Relaxed crystal structures

Co2Ni (P-3m1), relaxed in r2SCAN:
{"group": "P-3m1", "cell": {"a": 2.462, "c": 6.068}, "sites": [["Ni", "1a", 0, 0, 0], ["Co", "2d", "1/3", "2/3", 0.3356]]}

Co2Ni (P-3m1), relaxed in r2SCAN:
{"group": "P-3m1", "cell": {"a": 2.471, "c": 12.06}, "sites": [["Ni", "2d", "1/3", "2/3", 0.0846], ["Co", "2d", "1/3", "2/3", 0.7484], ["Co", "2d", "1/3", "2/3", 0.4143]]}
